Relaxed surfaces of InSn2AgS4Se2 (I41/amd)

Miller indices refer to the conventional cell with roughly a = 7.7 Å, c = 32.8 Å. A slab's termination, or an adsorbate's site, needn't be the most stable one. Unless it was free, the lattice is the bulk crystal's, which may come from another functional.

A (001) slab (4 Ag, 4 In, 16 S, 8 Se and 8 Sn atoms), relaxed in r2SCAN:
40
Lattice="7.7727 0 0 0 7.7727 0 0 0 28.0326" pbc="T T F"
Se 2.102 5.829 6.907
Se 5.671 5.829 6.907
S 2.165 1.943 7.249
S 5.607 1.943 7.249
Sn 3.886 3.903 7.485
Sn 3.886 7.756 7.485
Ag 0 5.829 8.546
S 3.886 0.196 9.936
In 1.889 1.943 9.912
In 5.884 1.943 9.912
S 3.886 3.69 9.936
S 0 0.124 10.015
S 0 3.762 10.015
Ag 3.886 5.829 11.12
Sn 0 0.12 12.587
S 1.794 1.943 12.586
S 5.979 1.943 12.586
Sn 0 3.766 12.587
Se 1.827 5.829 12.711
Se 5.945 5.829 12.711
Se 0 4.002 15.322
Se 0 7.657 15.322
S 3.886 4.036 15.446
Sn 2.064 5.829 15.446
Sn 5.709 5.829 15.446
S 3.886 7.623 15.446
Ag 0 1.943 16.913
S 2.067 5.829 18.017
S 5.705 5.829 18.017
S 2.139 1.943 18.097
S 5.634 1.943 18.097
In 3.886 3.941 18.12
In 3.886 7.718 18.12
Ag 0 5.829 19.487
Sn 1.927 1.943 20.548
Sn 5.846 1.943 20.548
S 3.886 0.222 20.783
S 3.886 3.664 20.783
Se 0 0.158 21.125
Se 0 3.728 21.125

A (112) slab (8 Ag, 8 In, 32 S, 16 Se and 16 Sn atoms), relaxed in r2SCAN:
80
Lattice="10.9922 0 0 0 17.1868 0 0 0 25.1356" pbc="T T F"
S 10.321 5.952 6.595
S 5.696 6.255 7.445
In 8.238 6.365 7.568
Se 2.508 0.205 7.959
Se 2.822 8.631 8.02
Ag 0.702 7.003 8.282
S 8.794 17.153 8.32
S 7.997 8.747 8.508
Sn 5.416 8.493 8.646
Se 0.305 2.916 8.809
Se 5.264 11.151 8.767
Sn 0.083 0.388 8.885
S 5.39 2.5 9.198
S 0.183 11.053 9.283
Sn 2.858 2.517 9.434
Sn 2.737 10.841 9.414
Ag 3.518 15.666 9.54
S 8.582 13.825 9.769
In 5.509 5.11 9.897
S 8.098 5.283 9.93
S 2.944 4.99 9.963
S 2.57 13.442 10.006
In 0.013 13.519 10.265
Sn 8.487 16.16 10.641
Ag 6.835 12.215 10.656
Ag 9.643 3.506 10.773
Sn 8.143 7.687 10.823
Se 10.935 7.664 10.822
S 5.567 7.613 10.945
S 0.072 16.205 10.928
Se 5.658 16.263 10.866
Sn 5.537 1.704 11.669
Sn 0.101 10.226 11.719
Se 8.261 1.538 11.77
S 2.927 1.684 11.758
S 2.699 10.194 11.794
Se 8.33 10.23 11.774
S 5.473 4.118 12.454
In 2.875 4.278 12.528
S 0.221 4.366 12.527
S 0.221 12.626 12.609
In 2.875 12.715 12.607
S 5.473 12.874 12.681
S 2.699 6.798 13.341
Sn 0.101 6.766 13.416
Se 8.33 6.762 13.361
S 2.927 15.308 13.378
Se 8.261 15.455 13.366
Sn 5.537 15.288 13.467
S 0.072 0.787 14.208
S 5.567 9.379 14.191
Se 5.658 0.729 14.269
Sn 8.143 9.306 14.312
Se 10.935 9.328 14.313
Ag 9.643 13.486 14.363
Sn 8.487 0.833 14.494
Ag 6.835 4.777 14.479
In 0.013 3.473 14.87
S 2.57 3.551 15.129
S 8.098 11.709 15.206
In 5.509 11.882 15.239
S 2.944 12.003 15.173
S 8.582 3.168 15.367
Ag 3.518 1.326 15.595
Sn 2.737 6.151 15.722
Sn 2.858 14.476 15.701
S 0.183 5.939 15.853
S 5.39 14.492 15.937
Se 0.305 14.076 16.326
Sn 0.083 16.604 16.25
Se 5.264 5.841 16.368
Sn 5.416 8.499 16.49
S 7.997 8.245 16.628
S 8.794 17.026 16.816
Ag 0.702 9.989 16.853
Se 2.822 8.361 17.116
Se 2.508 16.787 17.177
In 8.238 10.627 17.567
S 5.696 10.738 17.69
S 10.321 11.04 18.54

A (110) slab (8 Ag, 8 In, 32 S, 16 Se and 16 Sn atoms), relaxed in r2SCAN:
80
Lattice="10.9922 0 0 -5.4961 16.2843 0 0 0 25.3922" pbc="T T F"
Se 0.191 5.335 8.11
Se 2.494 2.667 8.153
S 5.963 10.631 8.239
Ag -3.205 16.175 8.249
S 5.621 0.141 8.342
S 2.344 13.752 8.325
S 8.034 7.837 8.357
S 10.809 0.231 8.633
S 5.265 5.367 8.647
S 2.878 7.943 8.575
Se -0.233 10.807 8.611
Se -2.567 13.713 8.581
S 8.395 2.704 8.698
In 5.486 8.161 8.715
Sn 2.733 5.393 8.847
In 2.638 16.252 8.766
Sn -0.039 2.793 8.893
Sn -2.755 10.188 8.853
Sn 0.02 14.031 8.863
Ag -1.171 6.759 9.791
Ag 4.017 1.343 9.893
Sn 5.353 5.408 11.205
In 2.661 8.128 11.2
In 0.028 0.05 11.32
S 8.4 0.196 11.292
Sn 8.325 2.739 11.259
S 2.774 5.405 11.313
S 5.289 7.943 11.255
Sn 0.062 10.728 11.332
S -0.086 2.745 11.363
Se 5.55 2.741 11.418
Se 8.146 5.413 11.372
S 0.069 8.18 11.412
S 2.598 10.786 11.413
Se -2.682 10.896 11.4
Se -0.146 13.532 11.44
Sn -2.885 13.714 11.37
S 5.578 13.681 11.43
S -2.866 16.258 11.499
Ag 6.84 9.14 12.683
Ag 1.344 15.286 12.709
S 2.63 8.169 13.893
Se 8.146 2.729 14.02
S -0.086 5.398 14.029
Se 5.55 5.401 13.975
S 0.082 10.745 13.963
Sn 2.612 10.713 14.022
Se 5.35 10.894 13.952
Se 2.814 13.53 13.992
S -2.898 13.641 13.979
S -5.427 16.246 13.98
S 5.289 0.199 14.138
S 2.774 2.737 14.079
Sn 8.325 5.403 14.133
S -2.592 7.947 14.1
In 0.028 8.092 14.072
Sn 5.558 13.699 14.06
In 2.661 0.014 14.192
Sn 5.353 2.734 14.187
Ag 4.017 6.799 15.499
Ag 9.821 1.383 15.602
Sn 2.733 2.75 16.546
Sn -0.039 5.349 16.499
Sn 5.516 10.396 16.53
Sn 2.741 14.239 16.539
In 8.134 8.175 16.626
S 5.265 2.775 16.745
S 8.395 5.438 16.694
In -0.01 16.266 16.677
S 2.878 0.199 16.817
S -0.184 7.911 16.759
Se 2.929 10.713 16.812
Se 5.263 13.62 16.781
S 8.034 0.306 17.035
S 5.621 8.001 17.05
Ag 2.291 8.252 17.143
S -3.152 10.675 17.068
Se 2.494 5.475 17.239
S 0.467 13.796 17.153
Se 0.191 2.807 17.282
